Relaxed surfaces of ThNi2Ir3 (P6/mmm)

Miller indices refer to the conventional cell with roughly a = 5.3 Å, c = 4.0 Å. A slab's termination, or an adsorbate's site, needn't be the most stable one. Unless it was free, the lattice is the bulk crystal's, which may come from another functional.

A (11-21) slab (30 Ir, 20 Ni and 10 Th atoms), relaxed in r2SCAN:
60
Lattice="6.6152 0 0 -0.7438 13.2095 0 0 0 26.6123" pbc="T T F"
Ir 6.272 0.297 8.168
Ni -0.233 4.692 8.925
Ni 5.929 11.138 8.878
Ni 1.256 13.18 8.856
Ir 0.844 2.304 8.964
Ir 4.21 5.815 9.035
Ni 1.646 6.678 8.954
Ir 0.327 8.705 9.028
Ir 3.608 12.207 8.972
Th 4.178 2.26 9.1
Th 3.851 8.888 9.158
Ir 2.104 4.414 9.786
Ir 1.579 10.864 9.843
Ni 2.105 2.222 11.111
Ir -0.121 3.408 11.063
Ni 4.19 4.4 11.125
Ir 2.878 6.568 11.133
Ir -0.558 9.925 11.121
Ni 3.777 10.991 11.139
Th -0.7 13.177 11.11
Ir 2.505 13.168 11.061
Th 6.241 6.595 11.184
Ni 1.697 8.768 11.151
Ir 4.416 2.106 12.104
Ir 3.969 8.724 12.234
Ir 2.299 1.013 13.28
Ni 0.042 2.112 13.256
Th 2.081 4.286 13.306
Ir 5.389 4.286 13.306
Ir 1.863 7.559 13.332
Ni -0.358 8.723 13.349
Th 1.709 10.891 13.306
Ir 5.017 10.891 13.306
Ni 3.776 13.059 13.263
Ni 4.12 6.46 13.356
Ir -0.551 13.058 14.378
Ir -0.254 6.466 14.509
Th 4.537 1.977 15.429
Ir 1.284 2.004 15.479
Ni -0.027 4.172 15.487
Ir 4.283 5.164 15.549
Ni 2.057 6.35 15.502
Th 4.119 8.605 15.503
Ni -0.358 10.791 15.473
Ir 3.977 11.856 15.491
Ni 1.722 13.014 15.461
Ir 0.913 8.613 15.552
Ir 2.058 4.158 16.826
Ir 1.84 10.918 16.769
Th -0.016 6.312 17.513
Th -0.432 12.893 17.455
Ir -0.048 2.757 17.577
Ir 3.319 6.268 17.648
Ir -0.189 9.575 17.64
Ir 3.091 13.076 17.584
Ni 2.516 1.894 17.658
Ni 4.395 3.88 17.687
Ni 4.105 10.644 17.735
Ni 2.162 8.602 17.756
Ir 4.506 8.275 18.444

A (11-21) slab (15 Ir, 10 Ni and 5 Th atoms), relaxed in r2SCAN with the first 12 atoms held:
30
Lattice="6.6152 0 0 0.3719 6.6047 0 0 0 25.5131" pbc="T T F"
Ir 4.72 4.462 11.108
Ni 4.534 0.117 12.207
Th 2.453 2.319 12.207
Ir 5.761 2.319 12.207
Ni 0.372 4.52 12.207
Ir 2.639 5.621 12.207
Ir 0.186 0.176 13.306
Ni 2.453 0.234 14.405
Ir 4.72 1.335 14.405
Ni 0.372 2.436 14.405
Ir 1.598 4.638 14.405
Th 4.906 4.638 14.405
Ni 6.679 1.973 7.842
Ni 2.346 6.558 7.842
Ir 4.505 0.856 7.915
Ir 1.108 4.45 7.915
Th 4.601 4.349 8.095
Ir 2.385 2.254 8.728
Th 0.015 0.014 10.043
Ir 3.232 0.041 10.002
Ni 4.539 2.198 10.037
Ir 0.223 3.225 10.002
Ni 2.449 4.408 10.037
Ir 2.55 2.41 15.656
Th 0.388 0.367 16.429
Ir 3.754 0.311 16.531
Ir 0.522 3.73 16.531
Ni 4.838 2.627 16.623
Ni 2.895 4.682 16.623
Ir 5.225 4.939 17.453

A (20-21) slab (36 Ir, 24 Ni and 12 Th atoms), relaxed in r2SCAN:
72
Lattice="9.6147 0 0 -2.8637 10.0963 0 0 0 27.4942" pbc="T T F"
Th 6.573 10.049 8.265
Ni 1.964 8.747 8.51
Ni 3.291 3.669 8.61
Ir 1.046 2.807 8.805
Ir 6.507 0.526 8.917
Ir 5.662 2.904 8.896
Ir 4.915 5.572 8.886
Ir 4.402 8.03 8.896
Ir -0.405 8.277 8.851
Ni 6.803 7.202 9.108
Ni 8.092 2.478 9.154
Th 3.415 0.944 9.819
Th 1.945 6.028 9.944
Ni 6.891 4.68 10.182
Ni 5.25 9.682 10.615
Ir -0.342 3.996 10.718
Ir -1.076 6.508 10.715
Ir 0.204 1.439 10.803
Ir 4.39 4.017 10.839
Ir -1.959 8.97 10.794
Ir 2.87 8.952 10.768
Ni 2.01 3.255 11.066
Ni 0.484 8.367 11.181
Th 5.367 6.914 11.742
Th 6.736 1.978 11.781
Ni 1.978 0.534 12.353
Ni 0.478 5.614 12.542
Ir 7.69 4.901 12.629
Ir 3.663 2.387 12.735
Ir 2.865 4.907 12.779
Ir 2.177 7.434 12.797
Ir 1.538 9.996 12.758
Ir 6.34 9.986 12.825
Ni 3.926 9.258 13.03
Ni 5.284 4.257 13.143
Th 0.536 2.857 13.71
Th -0.945 7.936 13.784
Ni 3.922 6.536 14.351
Ni 5.28 1.534 14.465
Ir 2.866 0.806 14.67
Ir 7.668 0.797 14.736
Ir 7.029 3.359 14.697
Ir 6.341 5.885 14.715
Ir 5.543 8.406 14.76
Ir 1.516 5.891 14.865
Ni -0.887 5.178 14.952
Ni 0.477 0.162 15.141
Th 2.47 8.815 15.714
Th 3.839 3.879 15.752
Ni 8.722 2.426 16.313
Ni 7.196 7.537 16.429
Ir 1.55 1.823 16.7
Ir 6.336 1.841 16.726
Ir 4.816 6.775 16.655
Ir -0.613 9.353 16.691
Ir 0.668 4.285 16.779
Ir -0.066 6.796 16.776
Ni 3.956 1.111 16.879
Ni 2.315 6.113 17.313
Th 7.261 4.764 17.55
Th 5.792 9.849 17.675
Ni 1.114 8.314 18.341
Ni 2.403 3.591 18.386
Ir 5.563 0.171 18.578
Ir -0.003 2.515 18.643
Ir 4.804 2.763 18.599
Ir 4.291 5.22 18.608
Ir 3.544 7.889 18.598
Ir -1.455 7.986 18.689
Ni 5.915 7.123 18.885
Ni 7.243 2.046 18.984
Th 2.633 0.744 19.229

A (10-10) slab (9 Ir, 6 Ni and 3 Th atoms), relaxed in r2SCAN with the first 6 atoms held:
18
Lattice="4.0283 0 0 0 5.2473 0 0 0 27.7381" pbc="T T F"
Ni 0 2.624 12.354
Ir 2.014 1.312 13.112
Ir 2.014 3.935 13.112
Ni 0 0 13.869
Ir 2.014 0 15.384
Th 0 2.624 15.384
Ni 0 0 8.125
Ir 2.014 1.274 8.657
Ir 2.014 3.973 8.657
Ni 0 2.624 9.18
Ir 2.014 2.624 10.83
Th 0 0 10.879
Ni 0 0 16.847
Ir 2.014 1.327 17.67
Ir 2.014 3.921 17.67
Ni 0 2.624 18.472
Th 0 0 19.642
Ir 2.014 2.624 19.963

A (10-11) slab (15 Ir, 10 Ni and 5 Th atoms), relaxed in r2SCAN with the first 11 atoms held:
30
Lattice="5.2473 0 0 2.6236 6.0727 0 0 0 29.6873" pbc="T T F"
Th 5.247 2.672 12.834
Ir 3.935 5.708 12.834
Ir 6.559 5.708 12.834
Ni 2.624 1.539 13.839
Ir 2.624 4.008 14.341
Ni 5.247 0.405 14.844
Ir 1.312 2.308 15.848
Ir 3.935 2.308 15.848
Th 5.247 5.344 15.848
Ni 2.624 4.211 16.853
Ir 5.247 0.608 17.356
Ni 5.247 2.275 7.962
Ir 5.247 4.822 8.443
Ni 2.624 1.136 8.807
Ir 1.34 3.062 9.791
Ir 3.907 3.062 9.791
Th 2.624 6.027 9.854
Ni 5.247 4.927 10.878
Ir 2.624 1.334 11.304
Ni 2.624 3.803 11.838
Ni 5.247 3.057 17.907
Th 2.624 1.926 18.824
Ir 3.935 4.973 18.868
Ir 6.56 4.973 18.868
Ni 5.247 0.841 19.848
Ir 5.247 3.326 20.459
Ni 5.247 5.827 20.88
Th 2.624 4.625 21.576
Ir 1.349 1.626 21.797
Ir 3.898 1.626 21.797

A (0001) slab (12 Ir, 8 Ni and 4 Th atoms), relaxed in r2SCAN with the first 12 atoms held:
24
Lattice="5.2473 0 0 -2.6236 4.5443 0 0 0 29.719" pbc="T T F"
Th 0 0 11.838
Ni 2.624 1.515 11.838
Ni 0 3.03 11.838
Ir 2.624 0 13.852
Ir -1.312 2.272 13.852
Ir 1.312 2.272 13.852
Th 0 0 15.867
Ni 2.624 1.515 15.867
Ni 0 3.03 15.867
Ir 2.624 0 17.881
Ir -1.312 2.272 17.881
Ir 1.312 2.272 17.881
Ni 2.624 1.515 7.806
Ni 0 3.03 7.806
Th 0 0 8.062
Ir 2.624 0 9.811
Ir -1.312 2.272 9.811
Ir 1.312 2.272 9.811
Ni 2.624 1.515 19.864
Ni 0 3.03 19.864
Th 0 0 20.125
Ir 2.624 0 21.835
Ir -1.312 2.272 21.835
Ir 1.312 2.272 21.835

A (30-31) slab (48 Ir, 32 Ni and 16 Th atoms), relaxed in r2SCAN:
96
Lattice="10.4946 0 0 2.6236 12.911 0 0 0 26.9626" pbc="T T F"
Ir 10.495 12.043 8.096
Ni 2.608 4.181 8.633
Ir 3.992 6.249 8.621
Ir 6.51 6.221 8.613
Ir 9.222 6.234 8.612
Ir 11.732 6.267 8.638
Ni 10.471 8.449 8.688
Ni 7.872 4.035 8.762
Ni 5.249 8.409 8.857
Th 7.913 12.833 8.866
Th 13.071 12.83 8.858
Ir 7.869 1.636 9.154
Ir 2.634 1.891 9.231
Ni 2.64 8.131 9.623
Ni 7.855 8.141 9.578
Ir 9.184 10.256 9.813
Ir 11.798 10.252 9.808
Ir 3.973 10.262 9.919
Ir 6.517 10.258 9.928
Ni 5.246 12.369 9.956
Th 5.222 3.855 10.082
Th 10.511 3.859 10.09
Ni 10.493 12.267 10.519
Ir 2.629 5.664 10.706
Ir 7.865 5.726 10.7
Ni 7.864 3.319 11.223
Th 10.488 7.561 11.29
Ir 1.317 1.117 11.355
Ir 3.924 1.109 11.367
Ir 6.536 1.228 11.391
Ir 9.199 1.231 11.393
Ni 2.628 3.255 11.379
Th 5.253 7.509 11.371
Ni 2.545 11.845 11.396
Ni 7.944 11.836 11.409
Ir 7.891 9.349 11.916
Ir 2.603 9.367 11.915
Th 5.245 11.293 12.726
Ir 1.306 4.867 12.829
Ir 3.935 4.866 12.848
Ir 6.546 4.852 12.803
Ir 9.2 4.852 12.786
Ni 2.608 7.01 12.762
Ni 7.887 6.989 12.81
Ni 5.185 2.719 12.92
Ni 10.558 2.718 12.928
Th 10.494 11.166 12.928
Ir 5.256 0.288 13.485
Ir 10.485 0.283 13.478
Th 7.872 2.317 14.035
Ni 2.686 10.763 14.043
Ni 7.807 10.765 14.035
Ir 3.936 8.617 14.115
Ir 6.565 8.615 14.134
Th 2.626 2.189 14.237
Ni 5.263 6.473 14.201
Ni 10.479 6.494 14.153
Ir 9.166 8.631 14.177
Ir 11.819 8.631 14.16
Ir 5.268 4.115 15.048
Ir 10.475 4.134 15.047
Ni 5.326 1.638 15.567
Ni 10.422 1.647 15.553
Th 2.618 5.973 15.592
Ni 5.243 10.228 15.584
Ir 9.166 12.251 15.57
Ir 11.829 12.255 15.571
Ir 3.947 12.374 15.595
Ir 6.554 12.366 15.607
Th 7.877 5.921 15.673
Ni 10.502 10.164 15.74
Ir 5.242 7.818 16.257
Ir 10.5 7.757 16.263
Ni 7.873 1.216 16.444
Th 2.649 9.627 16.881
Th 7.854 9.624 16.873
Ni 2.625 1.114 17.007
Ir 1.354 3.225 17.035
Ir 3.898 3.221 17.044
Ir 9.181 3.227 17.15
Ir 6.568 3.23 17.154
Ni 5.231 5.352 17.339
Ni 10.511 5.342 17.385
Ir 5.237 11.592 17.732
Ir 10.496 11.847 17.808
Th 10.453 0.649 18.097
Th 5.294 0.653 18.104
Ni 2.621 5.074 18.106
Ni 10.493 9.447 18.2
Ni 7.894 5.034 18.274
Ir 3.879 7.233 18.341
Ir 6.634 7.216 18.325
Ni 5.263 9.302 18.329
Ir 9.144 7.248 18.35
Ir 11.856 7.262 18.35
Ir 7.87 1.44 18.866

A (21-32) slab (48 Ir, 32 Ni and 16 Th atoms), relaxed in r2SCAN:
96
Lattice="6.6152 0 0 3.4185 22.2208 0 0 0 26.0752" pbc="T T F"
Ir 9.317 20.62 8.041
Th 5.819 20.455 8.198
Ni 4.554 0.375 8.298
Ni 6.346 11.584 8.377
Ir 3.904 12.585 8.533
Ir 8.143 18.192 8.545
Ir 2.031 1.202 8.57
Ni 6.484 2.354 8.682
Ni 8.286 13.491 8.705
Ir 6.567 6.755 8.777
Ir 7.284 15.871 9.133
Ir 5.371 4.654 9.237
Th 3.732 15.756 9.283
Th 2.072 4.642 9.362
Ni 4.21 6.912 9.521
Ir 4.151 2.413 9.599
Ir 5.991 13.618 9.612
Ni 5.934 17.888 9.581
Ir 3.635 18.937 9.728
Ni 6.198 8.978 9.82
Ir 1.874 7.818 9.881
Ni 7.988 20.073 10.1
Ir 5.071 11.163 10.375
Ir 3.374 0.033 10.473
Th 6.578 0.045 10.488
Th 1.797 11.062 10.452
Ni 2.066 2.141 10.925
Ni 3.785 13.273 10.864
Ir 6.381 3.156 11.037
Ir 3.959 8.909 10.994
Ir 8.101 14.298 11.043
Ir 5.674 19.936 11.106
Ni 5.879 15.516 11.218
Ni 4.15 4.249 11.417
Ir 3.04 6.486 11.742
Th 6.182 6.505 11.745
Ir 4.604 17.614 11.732
Th 7.956 17.571 11.771
Ni 3.367 19.769 12.117
Ni 1.76 8.599 12.236
Ir 1.819 4.202 12.345
Ir 6.163 9.75 12.268
Ir 3.599 15.271 12.342
Ir 7.752 20.865 12.45
Ni 3.886 10.803 12.642
Ni 5.487 21.943 12.623
Th 5.909 12.973 12.948
Ir 2.581 12.912 12.988
Th 4.125 1.813 13.127
Ir 0.837 1.874 13.087
Ni 6.148 3.983 13.434
Ni 7.965 15.064 13.452
Ir 5.7 16.142 13.625
Ir 8.215 10.585 13.73
Ir 9.854 21.736 13.733
Ir 3.871 5.036 13.807
Ni 1.659 6.187 13.84
Ni 3.469 17.238 13.958
Th 3.851 8.281 14.33
Ir 6.994 8.301 14.333
Th 5.496 19.436 14.305
Ir 8.848 19.393 14.343
Ni 5.884 10.537 14.658
Ni 7.573 21.491 14.857
Ir 1.933 0.488 15.033
Ir 3.653 11.63 15.038
Ir 7.778 17.071 14.969
Ir 6.074 5.877 15.081
Ni 6.249 1.514 15.211
Ni 7.968 12.645 15.151
Th 1.622 3.724 15.623
Th 3.456 14.742 15.587
Ir 6.659 14.753 15.602
Ir 4.963 3.623 15.7
Ni 5.465 16.934 15.976
Ir 1.545 6.969 16.194
Ni 3.836 5.809 16.255
Ir 3.202 18.07 16.347
Ir 4.043 1.168 16.463
Ir 5.883 12.373 16.476
Ni 7.518 19.119 16.494
Ni 5.824 7.874 16.554
Th 7.961 10.144 16.713
Ir 4.663 10.132 16.838
Th 9.72 21.251 16.792
Ir 6.168 21.136 16.942
Ir 3.467 8.031 17.299
Ni 1.748 1.295 17.371
Ni 3.55 12.432 17.393
Ir 6.129 2.201 17.542
Ir 8.003 13.584 17.506
Ir 5.31 18.815 17.531
Ni 3.688 3.202 17.698
Ni 5.479 14.411 17.777
Th 7.633 16.552 17.877
Ir 4.135 16.387 18.034

A (21-31) slab (42 Ir, 28 Ni and 14 Th atoms), relaxed in r2SCAN:
84
Lattice="6.6152 0 0 -0.9655 18.3806 0 0 0 26.6797" pbc="T T F"
Ir 4.476 0.083 8.046
Ni 4.811 8.506 8.244
Ni 1.183 17.634 8.266
Ir 2.256 1.727 8.697
Ir 3.574 6.514 8.679
Ir -0.261 15.775 8.655
Ir 4.965 10.917 8.787
Th 3.332 15.676 8.808
Th 0.428 6.286 8.933
Ni 2.596 4.157 9.053
Ni 5.392 13.36 9.102
Ir 3.075 12.37 9.442
Ni 4.568 2.227 9.516
Ir 0.341 3.112 9.512
Ni 0.649 11.48 9.553
Ir 4.818 4.636 10.048
Ir 1.037 13.93 9.971
Ir -0.388 9.186 10.095
Th 6.594 0.045 10.203
Ir 3.307 0.088 10.319
Th 2.802 9.239 10.252
Ni 4.909 7.067 10.707
Ni 1.131 16.318 10.695
Ir 2.679 5.879 10.992
Ir 5.52 15.135 10.997
Ni 3.232 14.113 11.232
Ni 0.379 4.868 11.313
Ir 0.6 7.357 11.733
Ir 1.937 11.992 11.677
Th 5.304 12 11.726
Th 2.465 2.751 11.769
Ir 5.688 2.764 11.77
Ir 3.409 16.555 11.755
Ni 0.743 9.836 12.255
Ni 4.541 0.613 12.378
Ir 5.125 8.778 12.485
Ir 1.309 17.935 12.62
Ni 2.871 7.659 12.811
Ni 5.675 16.873 12.851
Ir 1.598 5.555 13.34
Th 4.906 5.555 13.34
Ir 3.02 10.154 13.272
Th 1.116 14.745 13.34
Ir 4.423 14.745 13.34
Ir 0.177 0.955 13.408
Ni 3.172 12.617 13.829
Ni 0.325 3.45 13.869
Ir 0.922 11.555 14.059
Ir 4.687 2.332 14.195
Ni 5.271 10.496 14.301
Ni 2.454 1.273 14.424
Ir 2.597 3.752 14.947
Ir 4.124 8.345 14.909
Th 0.732 8.358 14.911
Ir 5.437 12.935 14.925
Ir 0.295 17.498 15.002
Th 3.543 17.49 14.954
Ni 2.818 6.242 15.367
Ni 5.615 15.377 15.448
Ir 0.518 5.23 15.688
Ir 3.327 14.355 15.683
Ni 4.903 4.042 15.973
Ni 1.1 13.172 15.985
Th 0.395 1.871 16.428
Ir -0.11 11.022 16.36
Th 3.218 11.065 16.476
Ir 3.584 1.924 16.585
Ir 4.993 6.474 16.631
Ir 1.194 15.56 16.709
Ni 1.582 18.01 17.126
Ir 2.856 7.997 17.168
Ni 5.244 8.882 17.164
Ir -0.844 17.12 17.238
Ni 0.6 6.953 17.627
Ni 3.454 16.13 17.578
Th 2.769 4.823 17.747
Ir 4.847 0.192 17.892
Th 5.514 13.814 17.872
Ir 6.238 4.595 18.001
Ir 0.94 9.382 17.983
Ir 2.492 13.715 18.025
Ni 5.001 2.603 18.436
Ni 1.049 11.856 18.414
Ir 5.336 11.027 18.634

A (11-20) slab (30 Ir, 20 Ni and 10 Th atoms), relaxed in r2SCAN:
60
Lattice="8.0565 0 0 0 9.0885 0 0 0 28.7382" pbc="T T F"
Ir 6.042 1.934 8.071
Ir 6.042 7.155 8.071
Ir 6.042 4.544 9.024
Ni 0.019 3.11 9.094
Ni 4.01 3.11 9.094
Ni 0.019 5.978 9.094
Ni 4.01 5.978 9.094
Th 4.177 0 9.309
Th 7.908 0 9.309
Ir 2.014 4.544 9.325
Ir 2.014 2.262 10.35
Ir 2.014 6.827 10.35
Ir 6.042 2.39 10.542
Ir 6.042 6.698 10.542
Ir 2.014 0 11.681
Ir 6.042 0 11.723
Th 4.062 4.544 11.724
Th 8.023 4.544 11.724
Ni 4.033 1.535 11.763
Ni 8.052 1.535 11.763
Ni 4.033 7.554 11.763
Ni 8.052 7.554 11.763
Ir 2.014 2.317 12.972
Ir 2.014 6.772 12.972
Ir 6.042 2.237 13.135
Ir 6.042 6.851 13.135
Ir 2.014 4.544 14.313
Th 0 0 14.369
Th 4.028 0 14.369
Ni 0 3.036 14.369
Ni 4.028 3.036 14.369
Ir 6.042 4.544 14.425
Ni 0 6.052 14.369
Ni 4.028 6.052 14.369
Ir 2.014 2.237 15.604
Ir 2.014 6.851 15.604
Ir 6.042 2.317 15.766
Ir 6.042 6.772 15.766
Ir 2.014 0 17.015
Ni 0.005 1.535 16.975
Ni 4.023 1.535 16.975
Th 0.034 4.544 17.015
Th 3.995 4.544 17.015
Ni 0.005 7.554 16.975
Ni 4.023 7.554 16.975
Ir 6.042 0 17.058
Ir 2.014 2.39 18.196
Ir 2.014 6.698 18.196
Ir 6.042 2.262 18.388
Ir 6.042 6.827 18.388
Th 0.149 0 19.43
Th 3.88 0 19.43
Ir 6.042 4.544 19.413
Ni 4.047 3.11 19.645
Ni 8.038 3.11 19.645
Ni 4.047 5.978 19.645
Ni 8.038 5.978 19.645
Ir 2.014 4.544 19.715
Ir 2.014 1.934 20.667
Ir 2.014 7.155 20.667

A (21-30) slab (36 Ir, 24 Ni and 12 Th atoms), relaxed in r2SCAN:
72
Lattice="8.0565 0 0 0 13.883 0 0 0 25.9254" pbc="T T F"
Ir 2.017 6.59 8.166
Th 8.055 13.804 8.288
Ni 0.005 10.525 8.443
Ni 4.038 10.932 8.72
Ir 6.194 2.797 8.803
Ir 1.869 2.861 8.793
Ir 2.095 9.362 8.801
Ni 4.05 7.872 8.944
Ni 8.052 8.02 8.925
Ir 5.986 9.38 8.916
Ir 1.863 11.824 9.472
Ir 6.184 11.837 9.487
Th 0.03 4.994 9.588
Th 3.953 4.924 9.728
Ni 4.032 1.973 9.847
Ir 2.021 0.545 10.223
Ni 0.001 2.051 10.223
Ir 6.04 0.54 10.258
Ir 6.051 7.291 10.302
Ni 4.023 12.885 10.283
Ir 2.018 7.483 10.535
Ni 0.004 12.986 10.847
Th 0.014 9.885 11.227
Th 4.025 9.932 11.292
Ir 2.108 2.903 11.358
Ir 5.949 2.895 11.366
Ni 0.003 6.901 11.838
Ni 4.031 6.929 11.845
Ir 2.136 12.458 11.99
Ir 5.924 12.47 11.997
Ir 2.031 5.413 12.199
Ir 6.027 5.399 12.177
Ni 0.002 3.901 12.312
Ni 4.029 3.896 12.623
Th 4.016 0.931 12.841
Ir 6.046 7.941 12.861
Th 8.045 1.052 13.084
Ir 2.018 7.925 13.065
Ni 0 11.97 13.303
Ni 4.031 11.965 13.613
Ir 1.999 10.467 13.748
Ir 6.059 10.453 13.726
Ir 1.896 3.397 13.928
Ir 6.164 3.408 13.935
Ni 0.003 8.937 14.08
Ni 4.031 8.966 14.087
Th 8.053 5.935 14.634
Ir 1.921 12.971 14.559
Ir 6.136 12.963 14.567
Th 4.042 5.981 14.698
Ni 4.033 2.88 15.079
Ir 6.046 8.383 15.391
Ni 8.051 2.981 15.643
Ir 2.023 8.575 15.623
Ir 2.011 1.444 15.667
Ir 6.049 1.438 15.703
Ni 4.03 13.816 15.702
Ni 0.004 0.01 16.079
Th 7.982 10.942 16.198
Th 4.059 10.872 16.338
Ir 2.156 4.029 16.439
Ir 5.891 4.042 16.453
Ir 1.958 6.486 17.01
Ni 4.023 7.846 17
Ni 0.022 7.994 16.981
Ir 6.123 6.504 17.125
Ir 5.897 13.005 17.132
Ir 2.166 13.069 17.123
Ni 0.01 4.934 17.206
Ni 4.034 5.341 17.483
Th 4.027 2.062 17.638
Ir 6.045 9.276 17.759

A (11-22) slab (21 Ir, 14 Ni and 7 Th atoms), relaxed in r2SCAN:
42
Lattice="6.6152 0 0 0 9.0885 0 0 0 26.8035" pbc="T T F"
Ir 4.5 2.123 7.957
Ni 6.577 3.116 8.656
Ni 6.488 5.963 8.745
Ir 3.263 9.08 8.768
Th 0.013 0.153 8.863
Ir 2.289 2.253 9.395
Ir 2.196 6.95 9.448
Ir 1.336 4.559 10.095
Ni 4.555 7.487 10.105
Th 4.453 4.516 10.243
Ni 4.524 1.521 10.295
Ir 0.196 2.312 10.997
Ir 0.166 6.806 10.989
Ni 2.477 3.04 11.777
Ni 2.446 6.084 11.816
Th 2.481 9.08 11.83
Ir 5.8 9.077 11.807
Ir 4.727 2.259 12.635
Ir 4.719 6.814 12.586
Ni 0.372 1.519 13.402
Th 0.372 4.522 13.402
Ir 3.679 4.549 13.402
Ni 0.372 7.517 13.402
Ir 2.632 2.259 14.169
Ir 2.64 6.814 14.218
Ni 4.882 3.04 15.027
Ni 4.913 6.084 14.988
Ir 1.559 9.077 14.997
Th 4.878 9.08 14.974
Ir 0.548 2.312 15.807
Ir 0.578 6.806 15.815
Ni 2.834 1.521 16.508
Th 2.906 4.516 16.56
Ir 6.023 4.559 16.709
Ni 2.804 7.487 16.698
Ir 5.07 2.253 17.409
Ir 5.163 6.95 17.355
Th 0.731 0.153 17.94
Ir 4.096 9.08 18.036
Ni 0.782 3.116 18.147
Ni 0.871 5.963 18.058
Ir 2.859 2.123 18.846
